Relaxed structures: AlAs/GaAs0.875Sb0.125 on GaAs0.75Sb0.25(001)

Each layer is strained to the substrate's lattice, and an alloy is one quasirandom cell.

Bulk GaAs0.875Sb0.125, strained in its (001) plane (GaAs0.875Sb0.125), relaxed in r2SCAN+rVV10:
{"group": "C2", "cell": {"a": 11.532, "b": 11.532, "c": 11.317, "beta": 90.0}, "sites": [["As", "4c", 0.1232, 0.1252, 0.1273], ["As", "4c", 0.1232, 0.1249, 0.6226], ["As", "4c", 0.1249, 0.8768, 0.3771], ["As", "4c", 0.1249, 0.3732, 0.3774], ["As", "4c", 0.1252, 0.8773, 0.8725], ["As", "4c", 0.1254, 0.3726, 0.8727], ["As", "4c", 0.1269, 0.6252, 0.6228], ["Ga", "2a", 0, 0.0009, 0], ["Ga", "2a", 0, 0.488, 0], ["Ga", "2b", 0, 0.0018, 0.5], ["Ga", "2b", 0, 0.5002, 0.5], ["Ga", "4c", 0.0008, 0.2487, 0.7478], ["Ga", "4c", 0.0056, 0.7554, 0.7434], ["Ga", "4c", 0.2441, 0.9957, 0.7411], ["Ga", "4c", 0.2448, 0.2551, 0.0069], ["Ga", "4c", 0.249, 0.2491, 0.5018], ["Ga", "4c", 0.2497, 0.0003, 0.2503], ["Sb", "4c", 0.1264, 0.6249, 0.1269]]}

A superlattice of the two layers (24 Al, 45 As, 24 Ga and 3 Sb atoms), relaxed in r2SCAN:
96
Lattice="8.1544 0 0 0 8.1544 0 0 0 33.674" pbc="T T T"
Al 4.052 0 0.709
Al 0.002 4.09 0.69
Al 4.075 4.08 0.672
Al 0.024 8.142 0.728
As 2.043 4.083 2.079
As 6.111 4.083 2.071
As 2.043 8.15 2.126
As 6.11 8.15 2.079
Al 2.04 2.049 3.484
Al 6.114 2.041 3.467
Al 2.043 6.106 3.493
Al 6.111 6.115 3.475
As 4.081 2.043 4.868
As 8.15 2.043 4.865
As 4.081 6.113 4.877
As 8.15 6.113 4.869
Al -0.001 0.001 6.256
Al 4.078 0.002 6.26
Al 4.08 4.075 6.264
Al 8.152 4.077 6.26
As 2.038 0.001 7.65
As 6.117 0.001 7.65
As 2.038 4.077 7.65
As 6.117 4.077 7.65
Al 2.038 2.04 9.043
Al 6.116 2.041 9.039
Al 2.038 6.115 9.042
Al 6.116 6.114 9.038
As 4.081 2.043 10.43
As 8.151 2.043 10.432
As 4.081 6.112 10.431
As 8.151 6.112 10.43
Al 4.087 0.001 11.812
Al 8.144 0 11.812
Al 4.078 4.077 11.829
Al 8.153 4.078 11.829
As 2.038 0.001 13.173
As 6.116 0.001 13.221
As 2.038 4.077 13.221
As 6.116 4.077 13.229
Al 2.037 2.014 14.582
Al 6.117 2.037 14.62
Al 2.038 6.142 14.58
Al 6.116 6.118 14.618
As 0.019 2.018 15.988
As 4.057 2.017 15.984
As 0.02 6.137 15.984
As 4.057 6.137 15.979
Ga 0.09 4.08 17.344
Ga 3.984 4.08 17.335
Ga 0.006 8.153 17.427
Ga 4.07 8.15 17.421
As 2.042 4.081 18.821
Sb 6.11 4.082 18.816
As 2.042 8.151 18.828
As 6.112 8.15 18.825
Ga 2.049 2.035 20.221
Ga 2.04 6.12 20.235
Ga 6.106 1.953 20.289
Ga 6.115 6.202 20.306
As 0.014 2.023 21.619
As 4.064 2.022 21.665
As 0.014 6.13 21.663
As 4.063 6.132 21.67
Ga 0.014 0.024 23.036
Ga 0.001 4.052 23.017
Ga 4.078 4.076 23.049
Ga 4.062 0 23.076
As 2.018 0.017 24.435
As 6.135 0.016 24.437
As 2.022 4.059 24.433
As 6.136 4.058 24.434
Ga 1.954 6.129 25.778
Ga 6.208 6.113 25.798
Ga 2.034 2.022 25.853
Ga 6.124 2.038 25.875
As 0.017 2.026 27.267
As 4.062 2.016 27.267
As 0.019 6.131 27.264
Sb 4.067 6.124 27.273
Ga 0.081 4.075 28.632
Ga 0.004 0.007 28.706
Ga 3.979 3.974 28.714
Ga 4.078 0.086 28.787
As 2.021 0.022 30.145
As 2.011 4.057 30.148
As 6.136 0.025 30.156
Sb 6.129 4.061 30.153
Ga 2.037 6.124 31.529
Ga 2.01 2.033 31.571
Ga 6.114 6.21 31.614
Ga 6.142 1.954 31.656
As 0.021 2.02 33.031
As 4.056 2.021 32.98
As 0.02 6.136 32.977
As 4.055 6.137 32.973
